Relaxed structures from a DFT study of these cases:
- a Si dangling bond (backed by three O) with added H near the interface of SiO2 on Si(001) (model 4)
- a Si dangling bond (backed by three O) near the interface of SiO2 on Si(001) (model 4)

They can include metastable forms and reference structures, such as a clean host or a free molecule. Learned potentials proposed many of the starting structures, and made any amorphous part.

A periodic cell (H7O109Si165, net moment 1 μB), relaxed in r2SCAN:
281
Lattice="11.5491 0 0 0 11.5491 0 0.6552 -0.0234 34.7783" pbc="T T T"
Si 10.502 0.016 0.223
O 7.768 7.349 0.251
Si 6.177 11.214 0.358
O 9.934 1.505 0.522
Si 6.214 7.727 0.54
Si 1.321 0.007 0.771
Si 1.335 3.956 0.79
O 6.25 1.203 0.891
Si 10.492 4.207 0.924
O 5.554 6.348 1.083
Si 1.497 7.697 1.05
Si 10.652 7.716 1.056
O 9.709 10.759 1.386
O 5.914 3.775 1.663
Si 1.875 1.955 2.015
Si 9.83 2.269 2.006
Si 6.008 9.554 2.02
Si 5.983 2.201 2.165
Si 1.996 5.727 2.226
Si 1.949 9.699 2.153
Si 5.857 5.3 2.292
Si 9.957 5.918 2.349
Si 9.888 9.452 2.362
Si 3.918 1.885 3.329
Si 4.01 9.602 3.349
Si 7.935 1.95 3.442
Si 0.092 1.924 3.529
Si 7.884 5.727 3.479
Si 7.85 9.511 3.514
Si 3.932 5.635 3.577
Si 0.209 9.634 3.731
Si 0.224 5.756 3.76
Si 3.986 7.673 4.79
Si 4.003 11.523 4.753
Si 7.896 11.524 4.785
Si 3.93 3.708 4.882
Si 7.913 3.82 4.878
Si 7.82 7.62 4.892
Si 0.161 0.046 4.964
Si 0.149 3.78 4.983
Si 0.205 7.695 5.044
Si 5.939 11.542 6.14
Si 5.921 3.789 6.177
Si 5.884 7.658 6.21
Si 2.134 11.539 6.24
Si 2.079 3.758 6.314
Si 9.772 3.812 6.306
Si 2.156 7.683 6.305
Si 9.753 7.661 6.268
Si 9.755 11.529 6.256
Si 5.919 9.611 7.54
Si 5.94 1.887 7.568
Si 9.759 1.883 7.642
Si 2.115 5.724 7.622
Si 5.902 5.719 7.556
Si 9.775 5.746 7.63
Si 2.12 9.62 7.633
Si 9.761 9.591 7.607
Si 2.11 1.863 7.67
Si 7.825 5.74 8.938
Si 7.826 9.587 8.939
Si 4.048 1.9 8.989
Si 7.833 1.894 8.98
Si 11.7 1.871 8.987
Si 4.029 5.718 8.982
Si 11.717 5.736 8.962
Si 4.045 9.613 8.988
Si 11.702 9.584 8.959
Si 7.843 3.84 10.323
Si 11.706 3.817 10.332
Si 11.714 7.649 10.325
Si 4.036 7.653 10.328
Si 7.836 7.656 10.306
Si 7.831 11.498 10.306
Si 11.679 11.498 10.336
Si 4.04 3.818 10.369
Si 4.04 11.538 10.353
Si 2.084 3.811 11.694
Si 5.966 3.841 11.736
Si 9.767 3.848 11.687
Si 2.099 7.628 11.679
Si 5.949 7.642 11.714
Si 9.769 7.652 11.666
Si 2.075 11.499 11.659
Si 5.962 11.53 11.719
Si 9.736 11.515 11.678
Si 2.051 1.868 13.015
Si 9.703 1.915 13.021
Si 2.098 9.565 13.001
Si 5.924 9.583 13.036
Si 9.767 9.578 13.013
Si 6.02 1.915 13.078
Si 2.098 5.719 13.089
Si 5.976 5.743 13.14
Si 9.776 5.76 13.09
Si 4.033 1.808 14.283
Si 11.621 1.892 14.33
Si 11.72 9.595 14.329
Si 3.996 9.508 14.386
Si 7.848 9.614 14.37
Si 4.027 5.692 14.474
Si 7.899 5.779 14.547
Si 11.705 5.771 14.452
Si 7.898 2.001 14.563
Si 3.981 3.659 15.687
Si 11.614 3.785 15.726
Si 4.055 11.455 15.666
Si 7.927 11.51 15.743
Si 11.698 11.518 15.67
Si 3.986 7.629 15.824
Si 11.703 7.749 15.777
Si 7.835 7.774 15.819
Si 8.006 3.943 16.077
Si 2.11 0.287 16.895
Si 2.02 3.364 16.865
Si 5.984 0.046 17.016
Si 9.778 8.141 17.09
Si 9.843 11.259 17.083
O 6.79 4.001 17.213
Si 5.914 7.603 17.175
Si 2.044 7.711 17.173
O 2.048 1.83 17.446
Si 5.437 3.115 17.429
Si 9.965 3.967 17.416
O 5.94 1.581 17.539
O 9.838 9.7 17.619
H 5.949 6.261 17.811
O 1.978 4.33 18.165
O 2.162 10.894 18.208
O 6.07 10.643 18.349
O 9.913 0.713 18.378
O 9.752 7.204 18.427
Si 1.862 5.881 18.596
O 4.641 3.323 18.831
Si 2.442 9.416 18.801
Si 5.593 9.176 18.875
Si 9.839 2.225 18.993
Si 10.361 5.792 18.974
O 4.005 9.25 19.19
O 0.396 6.007 19.29
O 3.126 6.11 19.564
O 8.425 2.376 19.78
O 11.023 2.484 20.088
O 1.635 9.444 20.21
O 6.333 8.81 20.28
H 10.167 9.606 20.319
Si 4.575 2.809 20.372
O 9.659 5.533 20.413
O 5.435 6.365 20.718
O 0.903 0.448 20.777
O 3.605 1.586 20.821
O 6.029 2.259 20.766
Si 3.964 5.722 20.873
Si 7.56 2.428 21.14
O 4.117 4.139 21.171
Si 6.331 7.568 21.328
Si 11.701 1.753 21.364
Si 1.379 10.557 21.369
O 7.834 7.062 21.539
Si 9.305 6.434 21.721
Si 10.352 9.254 21.729
O 7.718 3.835 21.934
O 10.367 7.635 21.914
O 3.116 6.36 22.075
O 8.023 1.279 22.188
O 1.016 2.829 22.229
O 2.735 10.946 22.174
Si 3.627 0.768 22.265
O 11.759 9.887 22.279
O 10.614 1.139 22.378
H 4.988 0.378 22.626
O 9.088 9.867 22.552
O 5.687 7.972 22.754
O 9.338 5.489 23.048
Si 9.279 1.39 23.222
Si 8.44 4.173 23.344
O 3.047 1.774 23.414
Si 1.922 2.926 23.592
Si 2.849 5.987 23.611
O 9.309 2.894 23.833
O 2.561 4.404 23.781
O 1.556 6.865 24.048
Si 8.74 10.253 24.078
Si 5.393 7.544 24.282
O 7.156 10.153 24.341
O 9.167 0.252 24.355
O 4.201 6.45 24.406
O 7.338 4.453 24.495
O 1.046 2.64 24.936
O 6.752 6.943 24.952
O 9.549 9.223 25.01
O 5.035 8.871 25.142
Si 0.917 7.071 25.508
Si 7.238 5.571 25.648
Si 6.117 10.008 25.568
O 11.169 6.113 25.728
O 11.965 8.589 25.833
O 5.217 2.419 25.913
O 5.31 11.373 25.86
H 5.457 3.298 26.229
Si 10.466 9.043 26.319
O 8.653 5.675 26.401
Si 0.934 2.309 26.512
O 2.106 6.575 26.488
Si 5.505 1.12 26.813
O 11.267 1.284 26.781
O 6.134 5.127 26.766
Si 10.058 6.252 26.911
O 6.994 9.553 26.872
O 2.288 1.588 27.008
O 10.388 10.402 27.148
O 9.893 7.832 27.241
O 7.015 1.063 27.386
O 0.715 3.628 27.422
Si 10.654 0.258 27.866
O 2.701 10.695 27.922
Si 2.598 6.598 28.016
O 4.532 1.031 28.126
Si 5.728 5.927 28.13
O 4.135 6.127 28.138
Si 2.945 0.733 28.198
O 10.582 5.459 28.22
O 6.57 7.307 28.224
O 4.871 9.247 28.231
Si 6.446 8.924 28.259
O 9.345 0.954 28.485
O 2.463 8.121 28.517
Si 11.921 4.637 28.636
Si 7.819 1.353 28.746
Si 3.357 9.443 28.698
O 1.636 5.63 28.875
O 7.634 2.921 29.111
O 11.633 11.455 29.097
O 6.181 5.088 29.417
O 7.229 9.536 29.531
O 2.299 1.104 29.657
O 7.247 0.538 30.015
O 11.658 3.898 30.037
Si 6.739 3.767 30.147
Si 0.946 0.462 30.336
O 3.435 9.758 30.264
H 9.632 7.414 30.351
O 5.449 2.96 30.717
Si 7.305 10.639 30.726
H 7.107 6.868 30.763
O 11.6 1.543 31.128
O 7.656 4.232 31.399
O 1.322 10.809 31.36
Si 11.657 3.124 31.45
O 6.886 7.478 31.471
Si 2.541 9.771 31.593
O 8.675 10.585 31.603
O 6.034 10.519 31.715
O 2.011 8.289 32
Si 5.006 2.606 32.241
O 4.356 7.104 32.223
O 4.518 1.082 32.325
O 1.438 3.304 32.33
O 10.434 3.637 32.365
Si 5.908 7.013 32.665
O 3.588 10.233 32.73
Si 4.936 11.119 32.734
O 3.903 3.65 32.773
O 2.195 5.723 32.789
Si 2.867 7.191 32.845
Si 7.181 4.208 32.962
Si 9.216 10.315 33.109
O 6.308 2.86 33.183
Si 2.449 4.171 33.232
O 6.246 5.51 33.166
O 9.542 8.731 33.151
O 10.054 6.117 33.269
O 10.602 11.079 33.53
Si 10.009 4.519 33.664
O 6.143 8.042 33.901
O 8.442 4.175 33.95
Si 9.781 7.474 34.135
O 8.089 10.801 34.177
O 5.48 11.107 34.247
H 2.743 0.059 34.296
O 2.926 7.669 34.382

A periodic cell (H7O109Si165, net moment 1 μB), relaxed in r2SCAN:
281
Lattice="11.5491 0 0 0 11.5491 0 0.6552 -0.0234 34.7783" pbc="T T T"
Si 10.494 11.546 0.235
O 7.753 7.335 0.262
Si 6.171 11.199 0.389
O 9.913 1.486 0.509
Si 6.203 7.72 0.575
Si 1.334 3.943 0.789
Si 1.311 11.541 0.778
O 6.244 1.195 0.887
Si 10.498 4.195 0.935
O 5.539 6.336 1.088
Si 1.495 7.688 1.055
Si 10.652 7.71 1.069
O 9.678 10.733 1.372
O 5.906 3.766 1.648
Si 1.879 1.94 2.014
Si 9.823 2.253 2.002
Si 6.004 9.545 2.049
Si 5.979 2.196 2.171
Si 2 5.719 2.223
Si 1.95 9.687 2.158
Si 5.847 5.285 2.301
Si 9.949 5.908 2.352
Si 9.877 9.445 2.376
Si 3.919 1.871 3.336
Si 7.93 1.947 3.444
Si 4.003 9.591 3.367
Si 0.088 1.916 3.523
Si 7.875 5.721 3.482
Si 7.848 9.506 3.535
Si 3.928 5.621 3.588
Si 0.205 9.631 3.731
Si 0.224 5.749 3.758
Si 3.984 7.66 4.801
Si 4.001 11.515 4.764
Si 7.89 11.524 4.793
Si 3.922 3.696 4.891
Si 7.909 3.814 4.883
Si 7.815 7.609 4.901
Si 0.16 0.042 4.966
Si 0.144 3.773 4.982
Si 0.201 7.69 5.044
Si 5.936 11.536 6.149
Si 5.916 3.782 6.181
Si 5.88 7.649 6.22
Si 2.13 11.536 6.248
Si 2.072 3.753 6.32
Si 9.768 3.807 6.31
Si 2.15 7.678 6.311
Si 9.751 7.654 6.273
Si 9.753 11.525 6.259
Si 5.917 9.604 7.545
Si 5.934 1.881 7.574
Si 9.756 1.879 7.646
Si 2.107 5.72 7.627
Si 5.899 5.711 7.565
Si 9.772 5.741 7.637
Si 2.115 9.617 7.637
Si 9.759 9.587 7.609
Si 2.101 1.859 7.678
Si 7.824 5.733 8.946
Si 7.824 9.581 8.944
Si 4.043 1.9 8.994
Si 7.83 1.889 8.984
Si 11.695 1.869 8.994
Si 4.023 5.716 8.987
Si 11.712 5.734 8.969
Si 4.042 9.611 8.989
Si 11.698 9.581 8.962
Si 7.843 3.833 10.329
Si 11.702 3.815 10.341
Si 11.709 7.649 10.332
Si 4.031 7.653 10.331
Si 7.835 7.652 10.313
Si 7.829 11.493 10.31
Si 11.675 11.495 10.34
Si 4.034 3.817 10.376
Si 4.036 11.536 10.356
Si 2.079 3.811 11.7
Si 5.964 3.841 11.737
Si 9.765 3.847 11.696
Si 2.094 7.629 11.682
Si 5.944 7.643 11.716
Si 9.764 7.652 11.675
Si 2.071 11.498 11.66
Si 5.958 11.53 11.721
Si 9.732 11.513 11.683
Si 2.047 1.865 13.017
Si 9.703 1.913 13.026
Si 2.093 9.565 13.004
Si 5.921 9.584 13.041
Si 9.759 9.58 13.023
Si 6.017 1.917 13.08
Si 2.094 5.72 13.091
Si 5.973 5.745 13.139
Si 9.772 5.76 13.096
Si 4.029 1.808 14.285
Si 11.62 1.888 14.336
Si 11.715 9.599 14.335
Si 3.991 9.511 14.389
Si 7.84 9.623 14.383
Si 4.023 5.689 14.473
Si 11.704 5.774 14.455
Si 7.896 2.003 14.567
Si 7.895 5.787 14.551
Si 3.975 3.658 15.69
Si 11.623 3.786 15.725
Si 4.05 11.458 15.669
Si 11.698 11.519 15.683
Si 3.984 7.626 15.821
Si 7.834 7.778 15.828
Si 11.691 7.752 15.781
Si 7.92 11.52 15.76
Si 8 3.947 16.069
Si 2.111 0.292 16.904
Si 2.019 3.361 16.875
Si 5.972 0.056 17.025
Si 9.774 8.151 17.102
Si 9.841 11.262 17.09
O 6.796 3.994 17.223
Si 5.909 7.6 17.174
Si 2.038 7.71 17.164
Si 5.434 3.12 17.425
Si 9.967 3.981 17.401
O 2.047 1.831 17.476
O 5.907 1.581 17.587
O 9.832 9.708 17.651
H 5.951 6.274 17.844
O 1.98 4.327 18.184
O 2.172 10.898 18.226
O 9.918 0.718 18.396
O 6.05 10.65 18.364
O 9.756 7.217 18.453
Si 1.856 5.884 18.587
O 4.659 3.364 18.847
Si 2.439 9.409 18.791
Si 5.578 9.177 18.863
Si 9.835 2.242 18.968
Si 10.364 5.796 18.968
O 3.995 9.238 19.22
O 0.398 6.006 19.307
O 3.119 6.117 19.571
O 8.406 2.395 19.749
O 10.984 2.503 20.114
O 1.626 9.446 20.211
O 6.322 8.818 20.282
H 10.183 9.581 20.269
Si 4.571 2.823 20.365
O 9.67 5.545 20.43
O 5.443 6.354 20.735
O 0.904 0.467 20.764
O 3.596 1.598 20.82
O 6.013 2.262 20.799
Si 3.966 5.719 20.858
Si 7.557 2.443 21.105
O 4.104 4.14 21.192
Si 6.328 7.577 21.312
Si 1.376 10.572 21.346
Si 11.703 1.768 21.351
O 7.832 7.084 21.551
Si 9.302 6.452 21.715
Si 10.358 9.264 21.685
O 7.722 3.851 21.909
O 10.357 7.657 21.949
O 3.137 6.372 22.079
O 8.047 1.306 22.163
O 1.021 2.842 22.23
O 2.716 10.963 22.181
Si 3.623 0.776 22.25
O 11.744 9.913 22.266
O 10.651 1.145 22.409
O 9.079 9.906 22.489
H 4.979 0.373 22.62
O 5.693 7.978 22.758
O 9.315 5.518 23.065
Si 9.294 1.423 23.194
Si 8.437 4.182 23.312
O 3.058 1.782 23.418
Si 1.93 2.928 23.582
Si 2.88 5.984 23.599
O 9.325 2.922 23.818
O 2.553 4.416 23.801
Si 8.757 10.296 24.005
O 1.596 6.891 24.059
O 9.144 0.285 24.335
Si 5.412 7.534 24.273
O 4.22 6.44 24.422
O 7.214 10.087 24.386
O 7.328 4.415 24.482
O 1.063 2.647 24.945
O 6.779 6.924 24.944
O 9.67 9.291 24.913
O 5.076 8.839 25.178
Si 0.955 7.033 25.507
Si 7.193 5.525 25.621
O 11.128 6.156 25.649
Si 6.172 9.956 25.607
O 5.241 2.365 25.905
O 12.008 8.54 25.941
O 5.382 11.319 25.916
H 5.426 3.255 26.225
Si 10.553 9.156 26.214
O 8.618 5.639 26.411
Si 0.957 2.319 26.515
O 2.065 6.466 26.516
Si 5.546 1.094 26.837
O 11.318 1.252 26.785
O 6.107 5.114 26.754
Si 10.053 6.142 26.83
O 7.055 9.464 26.917
O 2.32 1.647 27.049
O 9.748 7.857 27.092
H 8.803 8.072 27.227
O 10.396 10.39 27.177
O 7.056 1.067 27.407
O 0.661 3.647 27.41
Si 10.69 0.271 27.897
O 2.713 10.711 27.891
Si 2.606 6.582 28.033
O 4.559 1.015 28.14
Si 5.735 5.9 28.144
O 4.149 6.159 28.139
Si 2.968 0.744 28.213
O 10.643 5.561 28.19
O 6.603 7.277 28.212
O 4.858 9.222 28.225
Si 6.419 8.889 28.314
O 2.436 8.129 28.442
O 9.379 0.96 28.491
Si 11.939 4.641 28.656
Si 3.334 9.445 28.679
Si 7.85 1.357 28.775
O 1.665 5.61 28.913
O 7.681 2.917 29.149
O 11.665 11.425 29.107
O 6.15 5.007 29.383
O 7.225 9.515 29.556
O 2.315 1.094 29.668
O 7.275 0.517 30.015
O 11.594 3.914 30.028
Si 6.744 3.745 30.179
O 3.393 9.745 30.239
Si 0.961 0.462 30.36
O 5.468 2.906 30.723
Si 7.303 10.634 30.758
O 11.589 1.556 31.091
O 7.645 4.229 31.424
O 6.773 7.418 31.387
O 1.327 10.813 31.381
Si 11.636 3.133 31.459
H 7.726 7.317 31.453
Si 2.536 9.755 31.602
O 8.677 10.551 31.609
O 6.018 10.529 31.712
O 2.004 8.272 31.977
O 4.353 7.112 32.212
O 4.5 1.071 32.341
Si 4.995 2.594 32.255
O 1.44 3.314 32.286
O 10.417 3.637 32.368
O 3.891 3.652 32.736
Si 5.892 7.012 32.689
O 3.598 10.206 32.716
O 2.195 5.715 32.761
Si 2.862 7.181 32.846
Si 4.929 11.114 32.761
Si 7.17 4.202 32.995
O 9.49 8.69 33.136
Si 9.207 10.287 33.137
O 6.29 2.857 33.199
Si 2.44 4.166 33.234
O 6.255 5.516 33.189
O 10.011 6.106 33.265
O 10.599 11.039 33.532
Si 10.003 4.51 33.693
O 6.14 8.037 33.92
O 8.436 4.147 33.967
Si 9.774 7.458 34.166
O 8.066 10.788 34.17
H 2.704 0.041 34.283
O 5.475 11.089 34.261
O 2.915 7.667 34.37

A periodic cell (H7O109Si165, charge -1), relaxed in r2SCAN:
281
Lattice="11.5491 0 0 0 11.5491 0 0.6552 -0.0234 34.7783" pbc="T T T"
Si 10.469 0.011 0.248
O 7.736 7.337 0.285
Si 6.101 11.201 0.35
O 9.918 1.51 0.536
Si 6.177 7.716 0.546
Si 1.288 3.957 0.81
Si 1.288 11.537 0.789
O 6.174 1.189 0.898
Si 10.45 4.211 0.93
O 5.514 6.338 1.093
Si 1.467 7.706 1.069
Si 10.619 7.726 1.064
O 9.688 10.787 1.447
O 5.881 3.766 1.682
Si 1.842 1.948 2.018
Si 9.8 2.272 2.016
Si 5.959 9.545 2.025
Si 5.94 2.189 2.17
Si 1.96 5.726 2.237
Si 1.907 9.695 2.191
Si 5.823 5.294 2.299
Si 9.927 5.923 2.359
Si 9.854 9.452 2.383
Si 3.881 1.878 3.341
Si 7.901 1.937 3.441
Si 3.976 9.59 3.368
Si 11.612 1.916 3.537
Si 7.855 5.722 3.485
Si 7.806 9.505 3.517
Si 3.899 5.629 3.586
Si 0.192 5.754 3.772
Si 0.171 9.622 3.761
Si 3.959 7.662 4.805
Si 3.977 11.515 4.764
Si 7.867 11.515 4.791
Si 3.904 3.7 4.891
Si 7.887 3.809 4.878
Si 7.79 7.614 4.898
Si 0.133 0.042 4.979
Si 0.127 3.772 4.988
Si 0.178 7.683 5.066
Si 5.915 11.533 6.15
Si 5.899 3.779 6.183
Si 5.859 7.647 6.221
Si 2.056 3.748 6.322
Si 9.747 3.8 6.308
Si 2.133 7.67 6.321
Si 9.723 7.65 6.279
Si 2.11 11.529 6.251
Si 9.727 11.52 6.266
Si 5.901 9.6 7.549
Si 5.922 1.877 7.576
Si 9.739 1.874 7.649
Si 2.098 5.71 7.633
Si 5.884 5.706 7.565
Si 9.754 5.732 7.636
Si 2.103 9.61 7.644
Si 9.741 9.581 7.615
Si 2.093 1.853 7.679
Si 7.809 5.725 8.946
Si 7.809 9.574 8.948
Si 4.033 1.888 8.998
Si 7.817 1.883 8.988
Si 11.683 1.858 8.992
Si 4.013 5.704 8.992
Si 11.699 5.721 8.966
Si 4.03 9.601 8.997
Si 11.685 9.57 8.966
Si 7.833 3.826 10.332
Si 11.696 3.802 10.338
Si 4.026 7.638 10.337
Si 7.827 7.641 10.313
Si 11.705 7.633 10.329
Si 7.822 11.485 10.313
Si 11.669 11.486 10.341
Si 4.03 3.804 10.38
Si 4.032 11.525 10.362
Si 2.074 3.796 11.701
Si 5.96 3.824 11.745
Si 9.76 3.832 11.694
Si 2.09 7.614 11.687
Si 5.942 7.623 11.72
Si 9.764 7.632 11.669
Si 2.066 11.486 11.664
Si 5.955 11.516 11.727
Si 9.728 11.501 11.684
Si 2.045 1.852 13.022
Si 9.701 1.9 13.028
Si 2.092 9.553 13.007
Si 5.923 9.565 13.039
Si 9.771 9.557 13.011
Si 6.02 1.899 13.088
Si 2.096 5.704 13.096
Si 5.979 5.725 13.148
Si 9.776 5.742 13.095
Si 4.029 1.791 14.286
Si 11.618 1.876 14.339
Si 11.716 9.583 14.34
Si 3.995 9.491 14.386
Si 7.855 9.583 14.362
Si 4.029 5.671 14.476
Si 11.706 5.755 14.459
Si 7.901 1.984 14.572
Si 7.906 5.756 14.557
Si 3.99 3.638 15.692
Si 11.621 3.769 15.732
Si 4.056 11.436 15.666
Si 7.94 11.477 15.726
Si 11.691 11.506 15.687
Si 3.996 7.61 15.82
Si 11.712 7.734 15.785
Si 7.849 7.753 15.823
Si 8.023 3.925 16.097
Si 2.112 0.26 16.898
Si 2.029 3.34 16.871
Si 6.003 0.015 16.995
Si 9.79 8.129 17.103
Si 9.832 11.25 17.103
O 6.8 3.993 17.223
Si 5.924 7.586 17.169
Si 2.06 7.683 17.17
O 2.053 1.804 17.444
Si 5.461 3.079 17.422
Si 9.989 3.951 17.434
O 6.014 1.56 17.483
O 9.837 9.689 17.631
H 5.959 6.24 17.794
O 1.983 4.302 18.169
O 2.167 10.86 18.203
O 6.085 10.626 18.334
O 9.856 0.712 18.39
O 9.779 7.188 18.434
Si 1.896 5.855 18.599
O 4.647 3.214 18.814
Si 2.46 9.383 18.797
Si 5.616 9.159 18.87
Si 9.886 2.222 19.03
Si 10.396 5.78 18.985
O 4.027 9.23 19.173
O 0.433 6 19.294
O 3.194 6.069 19.524
O 8.534 2.469 19.887
O 11.145 2.416 20.042
O 1.652 9.385 20.197
O 6.371 8.799 20.261
Si 4.646 2.747 20.376
O 9.693 5.507 20.416
H 10.186 9.675 20.411
O 6.122 2.248 20.741
O 5.515 6.344 20.65
O 0.997 0.391 20.803
Si 4.054 5.682 20.828
O 3.697 1.527 20.86
O 4.214 4.104 21.126
Si 7.619 2.465 21.224
Si 6.381 7.549 21.308
Si 11.785 1.706 21.357
Si 1.456 10.491 21.383
O 7.891 7.068 21.518
Si 9.357 6.432 21.72
Si 10.414 9.251 21.797
O 10.433 7.623 21.871
O 3.219 6.293 22.039
O 7.69 3.846 22.078
O 2.858 10.829 22.123
O 8.081 1.29 22.233
O 1.105 2.788 22.199
Si 3.696 0.678 22.292
O 10.662 1.112 22.34
O 11.851 9.84 22.314
H 5.064 0.329 22.67
O 5.709 7.938 22.716
O 9.194 9.814 22.693
O 9.404 5.503 23.047
Si 9.364 1.391 23.241
O 3.027 1.611 23.442
Si 8.534 4.192 23.433
Si 1.981 2.845 23.595
Si 2.947 5.847 23.561
O 2.793 4.246 23.708
O 9.438 2.907 23.811
O 1.545 6.551 23.922
Si 8.851 10.262 24.215
Si 5.411 7.542 24.259
O 9.251 0.282 24.387
O 4.225 6.441 24.384
O 7.254 10.156 24.409
O 7.579 4.489 24.697
O 1.035 2.688 24.893
O 6.764 6.939 24.919
O 5.067 8.893 25.077
O 9.663 9.316 25.207
Si 0.952 6.902 25.371
O 0.603 8.466 25.479
Si 6.152 10.006 25.58
O 11.159 6.05 25.703
Si 7.344 5.686 25.754
O 5.35 11.37 25.879
O 5.302 2.417 25.965
H 5.579 3.274 26.306
Si 10.887 9.143 26.275
O 2.122 6.427 26.39
Si 0.82 2.287 26.465
O 8.68 6.056 26.543
O 11.09 1.375 26.677
Si 5.519 1.1 26.874
O 2.182 1.529 26.908
O 6.253 5.216 26.871
O 6.971 9.491 26.889
O 11.335 10.495 26.922
Si 10.189 6.396 26.97
O 10.359 7.969 27.308
O 0.72 3.618 27.399
O 7 1.002 27.498
H 9.185 11.024 27.456
Si 10.443 0.226 27.721
Si 2.591 6.561 27.919
O 2.646 10.664 27.856
Si 2.834 0.704 28.114
O 4.428 1.025 28.095
O 4.151 6.19 28.051
O 10.634 5.5 28.241
Si 5.729 5.997 28.202
O 4.818 9.252 28.202
Si 6.398 8.985 28.305
O 6.561 7.372 28.42
O 2.4 8.098 28.356
O 9.456 1.482 28.505
Si 11.947 4.618 28.616
Si 3.281 9.413 28.621
Si 7.9 1.527 28.745
O 1.689 5.593 28.835
O 7.395 3.058 29.012
O 11.308 11.483 29.132
O 2.126 1.054 29.549
O 7.137 9.694 29.549
O 6.016 5.181 29.553
O 11.7 3.906 30.039
O 7.407 0.713 30.076
Si 0.762 0.432 30.246
Si 6.609 3.815 30.168
O 3.335 9.658 30.205
H 6.88 7.113 30.634
Si 7.294 10.803 30.723
O 5.344 2.995 30.785
O 11.59 1.543 31.184
O 1.214 10.776 31.268
Si 11.658 3.122 31.437
O 7.607 4.189 31.396
O 6.824 7.571 31.478
Si 2.453 9.786 31.529
O 8.622 10.601 31.647
O 5.984 10.742 31.679
O 1.954 8.32 32.044
Si 4.933 2.683 32.318
O 1.427 3.333 32.348
O 4.305 7.1 32.259
O 10.436 3.664 32.356
O 4.386 1.186 32.463
O 3.522 10.302 32.637
Si 5.871 7.044 32.657
Si 4.853 11.204 32.72
O 3.881 3.775 32.863
O 2.107 5.78 32.873
Si 2.819 7.232 32.877
Si 7.159 4.223 32.957
Si 9.164 10.316 33.132
O 6.255 2.907 33.242
O 6.266 5.555 33.156
O 9.483 8.731 33.178
Si 2.391 4.223 33.263
O 10.031 6.127 33.287
Si 9.99 4.522 33.648
O 10.558 11.056 33.576
O 8.426 4.176 33.942
O 6.115 8.053 33.916
Si 9.738 7.475 34.15
O 8.046 10.793 34.22
O 5.411 11.082 34.235
H 2.718 -0.012 34.32
O 2.913 7.724 34.416
